Relaxed surfaces of Y2TeO6 (P212121)

Miller indices refer to the conventional cell with roughly a = 5.2 Å, b = 9.0 Å, c = 9.9 Å. A slab's termination, or an adsorbate's site, needn't be the most stable one. Unless it was free, the lattice is the bulk crystal's, which may come from another functional.

A (120) slab (72 O, 12 Te and 24 Y atoms), relaxed in r2SCAN with the first 54 atoms held:
108
Lattice="9.9444 0 0 0 13.8977 0 0 0 25.7546" pbc="T T F"
O 2.188 0.629 6.365
O 0.439 9.12 6.385
O 9.631 12.397 7.041
O 3.492 3.04 7.248
O 3.034 8.963 7.249
O 0.172 6.422 7.252
O 2.718 6.423 7.254
Te 1.451 7.86 7.266
O 4.479 13.343 7.33
O 7.383 3.228 7.441
Te 3.517 1.143 7.52
O 5.572 9.738 7.52
Y 3.725 11.087 7.624
O 0.108 2.558 7.714
Y 1.287 4.475 7.806
O 6.495 6.213 7.84
Y 0.388 0.219 7.88
Y 4.754 7.452 8.026
Y 9.603 10.612 8.06
Y 5.519 3.865 8.372
O 5.016 1.514 8.699
O 7.959 8.981 8.745
O 1.872 11.529 8.721
O 7.526 11.559 8.653
O 8.17 0.913 8.804
Y 8.314 6.706 8.82
Y 6.371 13.503 8.812
Te 8.514 2.837 8.874
O 2.409 0.952 8.997
O 0.91 8.357 8.956
O 9.279 4.627 9.084
Te 6.475 10.066 9.195
O 4.532 5.598 9.333
O 5.03 11.465 9.342
O 2.004 4.65 9.836
O 5.26 8.708 9.819
O 6.977 3.38 9.982
O 0.288 13.22 9.999
O 9.656 2.444 10.409
O 0.055 10.488 10.52
Te 1.472 11.837 10.6
O 4.276 3.411 10.753
Y 3.629 1.192 10.862
Te 3.501 5.196 10.866
O 3.197 7.109 10.896
O 7.345 7.089 10.879
O 5.669 13.703 10.906
O 2.968 12.936 10.988
O 9.889 6.542 11.066
Y 1.343 8.444 11.124
O 2.599 10.383 11.088
O 6.748 10.403 11.105
Y 0.379 4.318 11.412
Y 4.593 11.426 11.55
Y 9.574 0.623 11.685
Y 5.309 7.716 11.868
O 7.561 1.624 12.137
Y 6.303 3.578 12.081
O 4.948 5.491 12.117
O 1.827 1.616 12.202
O 7.954 12.984 12.211
O 8.146 4.895 12.271
Y 8.601 10.796 12.298
O 2.373 4.927 12.37
Te 8.473 6.799 12.359
O 0.719 12.202 12.369
O 9.251 8.588 12.533
Te 6.454 0.175 12.671
O 5.004 1.443 12.813
O 4.624 9.6 12.855
O 2.05 8.649 13.286
O 5.348 12.635 13.258
O 6.969 7.333 13.431
O 0.323 3.356 13.452
O 0.058 0.59 13.904
O 9.511 6.366 13.881
Te 1.511 1.968 14.09
O 4.319 7.394 14.167
O 7.44 11.038 14.222
O 5.899 3.671 14.265
Te 3.546 9.184 14.418
O 6.877 0.479 14.537
O 2.997 3.051 14.54
Y 3.337 5.324 14.455
O 3.209 11.107 14.515
Y 1.41 12.41 14.459
O 0.119 10.464 14.603
O 2.539 0.471 14.665
Y 0.562 8.111 14.866
Y 4.634 1.393 15.218
Y 9.731 4.561 15.257
O 1.519 5.83 15.424
Y 5.407 11.777 15.376
Y 6.292 7.539 15.455
O 5.102 9.451 15.55
Y 8.711 0.916 15.639
Te 8.529 10.837 15.706
O 0.596 2.301 15.755
O 2.421 8.749 15.837
O 9.458 12.566 15.893
O 8.006 3.047 15.993
Te 6.428 4.151 15.964
O 5.15 5.588 15.992
O 7.698 5.587 16.006
O 8.462 8.931 15.963
O 4.7 13.497 16.212
O 5.415 2.899 16.853
O 7.204 11.341 16.871

A (120) slab with OH added as an adsorbate (1 H, 73 O, 12 Te and 24 Y atoms, net moment 1 μB), relaxed in r2SCAN with the first 54 atoms held:
110
Lattice="9.9444 0 0 0 13.8977 0 0 0 25.7546" pbc="T T F"
O 2.188 0.629 6.365
O 0.439 9.12 6.385
O 9.631 12.397 7.041
O 3.492 3.04 7.248
O 3.034 8.963 7.249
O 0.172 6.422 7.252
O 2.718 6.423 7.254
Te 1.451 7.86 7.266
O 4.479 13.343 7.33
O 7.383 3.228 7.441
Te 3.517 1.143 7.52
O 5.572 9.738 7.52
Y 3.725 11.087 7.624
O 0.108 2.558 7.714
Y 1.287 4.475 7.806
O 6.495 6.213 7.84
Y 0.388 0.219 7.88
Y 4.754 7.452 8.026
Y 9.603 10.612 8.06
Y 5.519 3.865 8.372
O 5.016 1.514 8.699
O 7.959 8.981 8.745
O 1.872 11.529 8.721
O 7.526 11.559 8.653
O 8.17 0.913 8.804
Y 8.314 6.706 8.82
Y 6.371 13.503 8.812
Te 8.514 2.837 8.874
O 2.409 0.952 8.997
O 0.91 8.357 8.956
O 9.279 4.627 9.084
Te 6.475 10.066 9.195
O 4.532 5.598 9.333
O 5.03 11.465 9.342
O 2.004 4.65 9.836
O 5.26 8.708 9.819
O 6.977 3.38 9.982
O 0.288 13.22 9.999
O 9.656 2.444 10.409
O 0.055 10.488 10.52
Te 1.472 11.837 10.6
O 4.276 3.411 10.753
Y 3.629 1.192 10.862
Te 3.501 5.196 10.866
O 3.197 7.109 10.896
O 7.345 7.089 10.879
O 5.669 13.703 10.906
O 2.968 12.935 10.988
O 9.889 6.542 11.066
Y 1.343 8.444 11.124
O 2.599 10.383 11.088
O 6.748 10.403 11.105
Y 0.379 4.318 11.412
Y 4.593 11.426 11.55
Y 9.583 0.616 11.682
Y 5.305 7.729 11.872
Y 6.312 3.604 12.07
O 4.954 5.493 12.11
O 1.855 1.6 12.222
O 7.563 1.627 12.186
O 7.956 12.993 12.242
O 8.155 4.89 12.279
O 2.373 4.931 12.37
Te 8.475 6.801 12.357
Y 8.612 10.784 12.382
O 0.715 12.215 12.366
O 9.241 8.586 12.522
Te 6.45 0.169 12.673
O 4.998 1.452 12.79
O 4.626 9.633 12.884
O 2.021 8.668 13.284
O 5.342 12.634 13.259
O 0.335 3.345 13.448
O 6.951 7.295 13.406
O 0.092 0.593 13.891
O 9.523 6.379 13.877
Te 1.516 1.962 14.1
O 4.306 7.41 14.135
O 5.895 3.609 14.273
O 7.474 11.05 14.292
Te 3.51 9.179 14.42
O 3.005 3.072 14.512
Y 3.312 5.38 14.46
Y 1.342 12.392 14.473
O 6.786 0.495 14.577
O 0.081 10.47 14.573
O 3.198 11.115 14.564
O 2.582 0.484 14.725
Y 0.494 8.17 14.887
Y 4.644 1.574 15.081
Y 9.725 4.565 15.248
Y 5.512 11.619 15.287
Y 6.358 7.582 15.439
O 1.507 5.797 15.452
Y 8.709 0.896 15.611
O 5.076 9.442 15.555
O 0.602 2.299 15.755
O 2.407 8.703 15.832
O 8.283 8.847 15.77
Te 8.591 10.799 15.846
O 9.359 12.649 15.774
O 7.994 3.048 16.015
Te 6.43 4.163 15.964
O 5.156 5.585 15.965
O 7.704 5.589 15.993
O 4.838 13.559 16.234
O 5.384 2.902 16.821
O 7.124 11.318 16.859
O 9.852 10.441 17.29
H 9.344 10.298 18.098

A (120) slab with OH added as an adsorbate (1 H, 73 O, 12 Te and 24 Y atoms, net moment 1 μB), relaxed in r2SCAN with the first 54 atoms held:
110
Lattice="9.9444 0 0 0 13.8977 0 0 0 25.7546" pbc="T T F"
O 2.188 0.629 6.365
O 0.439 9.12 6.385
O 9.631 12.397 7.041
O 3.492 3.04 7.248
O 3.034 8.963 7.249
O 0.172 6.422 7.252
O 2.718 6.423 7.254
Te 1.451 7.86 7.266
O 4.479 13.343 7.33
O 7.383 3.228 7.441
Te 3.517 1.143 7.52
O 5.572 9.738 7.52
Y 3.725 11.087 7.624
O 0.108 2.558 7.714
Y 1.287 4.475 7.806
O 6.495 6.213 7.84
Y 0.388 0.219 7.88
Y 4.754 7.452 8.026
Y 9.603 10.612 8.06
Y 5.519 3.865 8.372
O 5.016 1.514 8.699
O 7.959 8.981 8.745
O 1.872 11.529 8.721
O 7.526 11.559 8.653
O 8.17 0.913 8.804
Y 8.314 6.706 8.82
Y 6.371 13.503 8.812
Te 8.514 2.837 8.874
O 2.409 0.952 8.997
O 0.91 8.357 8.956
O 9.279 4.627 9.084
Te 6.475 10.066 9.195
O 4.532 5.598 9.333
O 5.03 11.465 9.342
O 2.004 4.65 9.836
O 5.26 8.708 9.819
O 6.977 3.38 9.982
O 0.288 13.22 9.999
O 9.656 2.444 10.409
O 0.055 10.488 10.52
Te 1.472 11.837 10.6
O 4.276 3.411 10.753
Y 3.629 1.192 10.862
Te 3.501 5.196 10.866
O 3.197 7.109 10.896
O 7.345 7.089 10.879
O 5.669 13.703 10.906
O 2.968 12.935 10.988
O 9.889 6.542 11.066
Y 1.343 8.444 11.124
O 2.599 10.383 11.088
O 6.748 10.403 11.105
Y 0.379 4.318 11.412
Y 4.593 11.426 11.55
Y 9.584 0.623 11.691
Y 5.313 7.72 11.862
O 4.959 5.496 12.11
O 1.835 1.558 12.231
O 7.577 1.619 12.187
Y 6.31 3.602 12.155
O 7.957 12.974 12.234
O 8.152 4.905 12.298
Y 8.622 10.777 12.308
O 2.37 4.925 12.368
Te 8.475 6.815 12.357
O 0.72 12.217 12.357
O 9.25 8.603 12.501
Te 6.463 0.167 12.671
O 5.018 1.453 12.775
O 4.62 9.62 12.875
O 2.026 8.68 13.299
O 5.332 12.635 13.255
O 0.305 3.31 13.436
O 6.975 7.392 13.419
O 9.56 6.4 13.84
O 0.062 0.555 13.93
Te 1.492 1.941 14.105
O 4.271 7.38 14.137
O 7.428 10.98 14.23
O 5.921 3.568 14.366
Te 3.526 9.174 14.415
Y 1.395 12.412 14.44
O 2.977 3.049 14.49
Y 3.267 5.324 14.496
O 0.079 10.515 14.512
O 6.828 0.43 14.571
O 3.219 11.117 14.556
O 2.569 0.46 14.711
Y 0.55 8.113 14.908
Y 4.652 1.572 15.071
Y 9.625 4.567 15.209
Y 5.455 11.635 15.268
O 1.443 5.835 15.448
Y 6.195 7.37 15.428
O 5.102 9.421 15.532
Y 8.688 0.966 15.667
O 7.622 5.567 15.686
Te 8.555 10.876 15.718
O 0.599 2.289 15.759
O 2.421 8.75 15.85
O 5.045 5.519 15.95
O 9.496 12.562 15.947
O 8.002 3.014 16.048
O 8.621 9.035 16.123
Te 6.404 4.129 16.16
O 4.664 13.498 16.233
O 5.303 2.739 16.773
O 7.157 11.431 16.797
O 6.755 4.652 17.999
H 6.185 4.094 18.544

A (120) slab with OH added as an adsorbate (1 H, 73 O, 12 Te and 24 Y atoms, net moment 1 μB), relaxed in r2SCAN with the first 54 atoms held:
110
Lattice="9.9444 0 0 0 13.8977 0 0 0 25.7546" pbc="T T F"
O 2.188 0.629 6.365
O 0.439 9.12 6.385
O 9.631 12.397 7.041
O 3.492 3.04 7.248
O 3.034 8.963 7.249
O 0.172 6.422 7.252
O 2.718 6.423 7.254
Te 1.451 7.86 7.266
O 4.479 13.343 7.33
O 7.383 3.228 7.441
Te 3.517 1.143 7.52
O 5.572 9.738 7.52
Y 3.725 11.087 7.624
O 0.108 2.558 7.714
Y 1.287 4.475 7.806
O 6.495 6.213 7.84
Y 0.388 0.219 7.88
Y 4.754 7.452 8.026
Y 9.603 10.612 8.06
Y 5.519 3.865 8.372
O 5.016 1.514 8.699
O 7.959 8.981 8.745
O 1.872 11.529 8.721
O 7.526 11.559 8.653
O 8.17 0.913 8.804
Y 8.314 6.706 8.82
Y 6.371 13.503 8.812
Te 8.514 2.837 8.874
O 2.409 0.952 8.997
O 0.91 8.357 8.956
O 9.279 4.627 9.084
Te 6.475 10.066 9.195
O 4.532 5.598 9.333
O 5.03 11.465 9.342
O 2.004 4.65 9.836
O 5.26 8.708 9.819
O 6.977 3.38 9.982
O 0.288 13.22 9.999
O 9.656 2.444 10.409
O 0.055 10.488 10.52
Te 1.472 11.837 10.6
O 4.276 3.411 10.753
Y 3.629 1.192 10.862
Te 3.501 5.196 10.866
O 3.197 7.109 10.896
O 7.345 7.089 10.879
O 5.669 13.703 10.906
O 2.968 12.935 10.988
O 9.889 6.542 11.066
Y 1.343 8.444 11.124
O 2.599 10.383 11.088
O 6.748 10.403 11.105
Y 0.379 4.318 11.412
Y 4.593 11.426 11.55
Y 9.596 0.622 11.733
Y 5.311 7.727 11.869
Y 6.307 3.585 12.077
O 4.95 5.503 12.11
O 1.855 1.556 12.248
O 7.57 1.626 12.197
O 8.138 4.894 12.275
Y 8.621 10.785 12.301
O 7.956 12.984 12.257
O 2.375 4.928 12.367
Te 8.472 6.799 12.354
O 0.713 12.207 12.359
O 9.251 8.579 12.515
Te 6.454 0.173 12.696
O 5.009 1.466 12.801
O 4.63 9.625 12.869
O 2.056 8.661 13.28
O 5.318 12.636 13.254
O 0.335 3.319 13.432
O 6.971 7.339 13.432
O 9.521 6.36 13.862
O 0.114 0.536 13.967
Te 1.495 1.932 14.136
O 5.74 3.753 14.249
O 4.324 7.423 14.167
O 7.402 10.983 14.198
Y 3.369 5.333 14.432
Te 3.535 9.199 14.416
O 2.996 3.048 14.511
O 0.07 10.43 14.491
O 3.224 11.135 14.537
Y 1.368 12.415 14.457
O 6.755 0.439 14.594
O 2.607 0.466 14.748
Y 0.571 8.093 14.856
Y 4.65 1.577 15.118
Y 9.756 4.557 15.23
Y 5.452 11.707 15.296
O 1.548 5.861 15.381
Y 6.314 7.576 15.46
O 5.1 9.487 15.544
O 7.969 3.142 15.749
Te 8.53 10.812 15.675
O 0.627 2.358 15.784
O 2.413 8.783 15.838
Y 8.64 0.955 15.86
Te 6.425 4.228 15.919
O 9.493 12.456 15.888
O 5.156 5.663 16
O 7.703 5.654 16.005
O 8.484 8.917 15.971
O 4.581 13.539 16.278
O 5.415 2.962 16.798
O 7.145 11.296 16.793
O 7.999 0.651 17.74
H 7.769 0.155 18.522

A (120) slab with OH added as an adsorbate (1 H, 73 O, 12 Te and 24 Y atoms, net moment 1 μB), relaxed in r2SCAN with the first 54 atoms held:
110
Lattice="9.9444 0 0 0 13.8977 0 0 0 25.7546" pbc="T T F"
O 2.188 0.629 6.365
O 0.439 9.12 6.385
O 9.631 12.397 7.041
O 3.492 3.04 7.248
O 3.034 8.963 7.249
O 0.172 6.422 7.252
O 2.718 6.423 7.254
Te 1.451 7.86 7.266
O 4.479 13.343 7.33
O 7.383 3.228 7.441
Te 3.517 1.143 7.52
O 5.572 9.738 7.52
Y 3.725 11.087 7.624
O 0.108 2.558 7.714
Y 1.287 4.475 7.806
O 6.495 6.213 7.84
Y 0.388 0.219 7.88
Y 4.754 7.452 8.026
Y 9.603 10.612 8.06
Y 5.519 3.865 8.372
O 5.016 1.514 8.699
O 7.959 8.981 8.745
O 1.872 11.529 8.721
O 7.526 11.559 8.653
O 8.17 0.913 8.804
Y 8.314 6.706 8.82
Y 6.371 13.503 8.812
Te 8.514 2.837 8.874
O 2.409 0.952 8.997
O 0.91 8.357 8.956
O 9.279 4.627 9.084
Te 6.475 10.066 9.195
O 4.532 5.598 9.333
O 5.03 11.465 9.342
O 2.004 4.65 9.836
O 5.26 8.708 9.819
O 6.977 3.38 9.982
O 0.288 13.22 9.999
O 9.656 2.444 10.409
O 0.055 10.488 10.52
Te 1.472 11.837 10.6
O 4.276 3.411 10.753
Y 3.629 1.192 10.862
Te 3.501 5.196 10.866
O 3.197 7.109 10.896
O 7.345 7.089 10.879
O 5.669 13.703 10.906
O 2.968 12.935 10.988
O 9.889 6.542 11.066
Y 1.343 8.444 11.124
O 2.599 10.383 11.088
O 6.748 10.403 11.105
Y 0.379 4.318 11.412
Y 4.593 11.426 11.55
Y 9.591 0.625 11.696
Y 5.327 7.734 11.871
Y 6.346 3.619 12.069
O 4.944 5.496 12.134
O 1.828 1.578 12.234
O 7.568 1.637 12.189
O 7.955 12.994 12.233
O 2.379 4.882 12.341
O 8.149 4.923 12.283
Y 8.604 10.768 12.283
Te 8.493 6.838 12.367
O 9.202 8.635 12.388
O 0.713 12.195 12.375
Te 6.458 0.177 12.672
O 5 1.444 12.791
O 4.624 9.634 12.859
O 2.03 8.65 13.35
O 5.337 12.644 13.255
O 6.975 7.376 13.424
O 0.324 3.364 13.491
O 0.058 0.577 13.924
O 9.515 6.453 13.895
Te 1.482 1.978 14.117
O 4.369 7.418 14.15
O 7.462 11.029 14.218
O 5.812 3.631 14.257
Y 3.489 5.293 14.323
Te 3.53 9.176 14.411
O 3.014 3.026 14.505
O 3.222 11.131 14.544
Y 1.379 12.391 14.466
O 6.802 0.472 14.58
O 2.556 0.464 14.71
O 0.144 10.422 14.734
Y 4.615 1.539 15.076
O 1.716 5.826 15.173
Y 0.655 7.932 15.237
Y 5.452 11.662 15.264
Y 9.809 4.742 15.422
Y 6.306 7.539 15.45
O 5.141 9.479 15.503
Y 8.71 0.955 15.645
Te 8.523 10.851 15.74
O 0.617 2.278 15.802
Te 6.41 4.14 15.946
O 7.628 5.581 15.916
O 2.547 8.773 15.93
O 9.437 12.593 15.903
O 7.997 3.063 15.98
O 5.126 5.559 16.013
O 8.356 8.987 16.082
O 4.627 13.514 16.255
O 5.404 2.839 16.797
O 7.137 11.466 16.809
O 9.899 6.537 16.856
H 9.122 6.768 17.368

A (120) slab (72 O, 12 Te and 24 Y atoms), relaxed in HSE06+D4 with the first 54 atoms held:
108
Lattice="9.9444 0 0 0 13.8977 0 0 0 25.7546" pbc="T T F"
O 2.188 0.629 6.365
O 0.439 9.12 6.385
O 9.631 12.397 7.041
O 3.492 3.04 7.248
O 3.034 8.963 7.249
O 0.172 6.422 7.252
O 2.718 6.423 7.254
Te 1.451 7.86 7.266
O 4.479 13.343 7.33
O 7.383 3.228 7.441
Te 3.517 1.143 7.52
O 5.572 9.738 7.52
Y 3.725 11.087 7.624
O 0.108 2.558 7.714
Y 1.287 4.475 7.806
O 6.495 6.213 7.84
Y 0.388 0.219 7.88
Y 4.754 7.452 8.026
Y 9.603 10.612 8.06
Y 5.519 3.865 8.372
O 5.016 1.514 8.699
O 7.959 8.981 8.745
O 1.872 11.529 8.721
O 7.526 11.559 8.653
O 8.17 0.913 8.804
Y 8.314 6.706 8.82
Y 6.371 13.503 8.812
Te 8.514 2.837 8.874
O 2.409 0.952 8.997
O 0.91 8.357 8.956
O 9.279 4.627 9.084
Te 6.475 10.066 9.195
O 4.532 5.598 9.333
O 5.03 11.465 9.342
O 2.004 4.65 9.836
O 5.26 8.708 9.819
O 6.977 3.38 9.982
O 0.288 13.22 9.999
O 9.656 2.444 10.409
O 0.055 10.488 10.52
Te 1.472 11.837 10.6
O 4.276 3.411 10.753
Y 3.629 1.192 10.862
Te 3.501 5.196 10.866
O 3.197 7.109 10.896
O 7.345 7.089 10.879
O 5.669 13.703 10.906
O 2.968 12.936 10.988
O 9.889 6.542 11.066
Y 1.343 8.444 11.124
O 2.599 10.383 11.088
O 6.748 10.403 11.105
Y 0.379 4.318 11.412
Y 4.593 11.426 11.55
Y 9.56 0.622 11.658
Y 5.308 7.703 11.841
O 7.545 1.617 12.111
Y 6.31 3.581 12.05
O 4.949 5.488 12.091
O 1.823 1.627 12.177
O 7.953 12.989 12.191
O 8.152 4.91 12.265
Te 8.471 6.805 12.344
Y 8.605 10.802 12.276
O 0.722 12.214 12.341
O 2.372 4.932 12.353
O 9.242 8.583 12.507
Te 6.456 0.169 12.647
O 5 1.415 12.794
O 4.611 9.575 12.815
O 5.368 12.626 13.232
O 2.044 8.645 13.251
O 0.333 3.367 13.426
O 6.964 7.336 13.406
O 0.054 0.611 13.853
O 9.487 6.395 13.875
Te 1.503 1.97 14.048
O 4.287 7.38 14.129
O 5.908 3.644 14.2
O 7.431 11.01 14.175
Y 3.294 5.31 14.429
Te 3.534 9.177 14.362
O 3.208 11.088 14.447
Y 1.428 12.405 14.406
O 6.881 0.478 14.497
O 2.987 3.038 14.496
O 0.095 10.504 14.49
O 2.519 0.473 14.609
Y 0.542 8.152 14.818
Y 4.613 1.362 15.163
Y 9.711 4.57 15.205
Y 5.407 11.753 15.33
O 1.497 5.806 15.392
Y 6.214 7.486 15.389
O 5.085 9.425 15.488
Y 8.713 0.926 15.574
Te 8.542 10.868 15.637
O 0.591 2.297 15.7
O 2.404 8.765 15.774
O 9.482 12.563 15.835
O 7.999 3.045 15.915
Te 6.418 4.123 15.886
O 5.125 5.539 15.908
O 7.651 5.564 15.957
O 8.562 9.006 15.976
O 4.675 13.467 16.132
O 5.423 2.879 16.78
O 7.214 11.387 16.782

A (120) slab with OH added as an adsorbate (1 H, 73 O, 12 Te and 24 Y atoms, net moment 1 μB), relaxed in HSE06+D4 with the first 54 atoms held:
110
Lattice="9.9444 0 0 0 13.8977 0 0 0 25.7546" pbc="T T F"
O 2.188 0.629 6.365
O 0.439 9.12 6.385
O 9.631 12.397 7.041
O 3.492 3.04 7.248
O 3.034 8.963 7.249
O 0.172 6.422 7.252
O 2.718 6.423 7.254
Te 1.451 7.86 7.266
O 4.479 13.343 7.33
O 7.383 3.228 7.441
Te 3.517 1.143 7.52
O 5.572 9.738 7.52
Y 3.725 11.087 7.624
O 0.108 2.558 7.714
Y 1.287 4.475 7.806
O 6.495 6.213 7.84
Y 0.388 0.219 7.88
Y 4.754 7.452 8.026
Y 9.603 10.612 8.06
Y 5.519 3.865 8.372
O 5.016 1.514 8.699
O 7.959 8.981 8.745
O 1.872 11.529 8.721
O 7.526 11.559 8.653
O 8.17 0.913 8.804
Y 8.314 6.706 8.82
Y 6.371 13.503 8.812
Te 8.514 2.837 8.874
O 2.409 0.952 8.997
O 0.91 8.357 8.956
O 9.279 4.627 9.084
Te 6.475 10.066 9.195
O 4.532 5.598 9.333
O 5.03 11.465 9.342
O 2.004 4.65 9.836
O 5.26 8.708 9.819
O 6.977 3.38 9.982
O 0.288 13.22 9.999
O 9.656 2.444 10.409
O 0.055 10.488 10.52
Te 1.472 11.837 10.6
O 4.276 3.411 10.753
Y 3.629 1.192 10.862
Te 3.501 5.196 10.866
O 3.197 7.109 10.896
O 7.345 7.089 10.879
O 5.669 13.703 10.906
O 2.968 12.935 10.988
O 9.889 6.542 11.066
Y 1.343 8.444 11.124
O 2.599 10.383 11.088
O 6.748 10.403 11.105
Y 0.379 4.318 11.412
Y 4.593 11.426 11.55
Y 9.568 0.618 11.654
Y 5.303 7.717 11.853
Y 6.319 3.608 12.042
O 4.952 5.49 12.088
O 1.858 1.606 12.192
O 7.551 1.622 12.157
O 7.953 13.001 12.217
O 8.159 4.902 12.269
Te 8.476 6.805 12.34
Y 8.605 10.788 12.347
O 0.716 12.212 12.345
O 2.374 4.936 12.354
O 9.235 8.583 12.498
Te 6.452 0.168 12.649
O 4.996 1.432 12.767
O 4.616 9.616 12.846
O 2.019 8.666 13.25
O 5.356 12.632 13.234
O 0.349 3.343 13.416
O 6.953 7.296 13.378
O 0.101 0.603 13.835
O 9.513 6.397 13.86
Te 1.52 1.957 14.054
O 4.291 7.409 14.095
O 5.882 3.597 14.212
O 7.463 11.039 14.237
Y 3.307 5.372 14.429
Te 3.505 9.17 14.369
Y 1.344 12.388 14.43
O 6.784 0.5 14.531
O 3.006 3.055 14.465
O 0.069 10.476 14.517
O 3.193 11.094 14.503
O 2.574 0.481 14.666
Y 0.483 8.194 14.83
Y 4.636 1.564 15.029
Y 9.729 4.566 15.194
Y 5.506 11.6 15.235
O 1.511 5.762 15.409
Y 6.352 7.582 15.389
Y 8.711 0.901 15.529
O 5.066 9.432 15.494
O 0.606 2.286 15.696
O 8.278 8.869 15.715
O 9.343 12.648 15.685
O 2.395 8.706 15.77
Te 8.582 10.809 15.775
O 7.993 3.047 15.902
Te 6.437 4.155 15.879
O 5.171 5.572 15.885
O 7.697 5.569 15.946
O 4.787 13.535 16.184
O 5.411 2.905 16.75
O 7.12 11.332 16.78
O 9.83 10.476 17.219
H 9.33 10.354 18.032
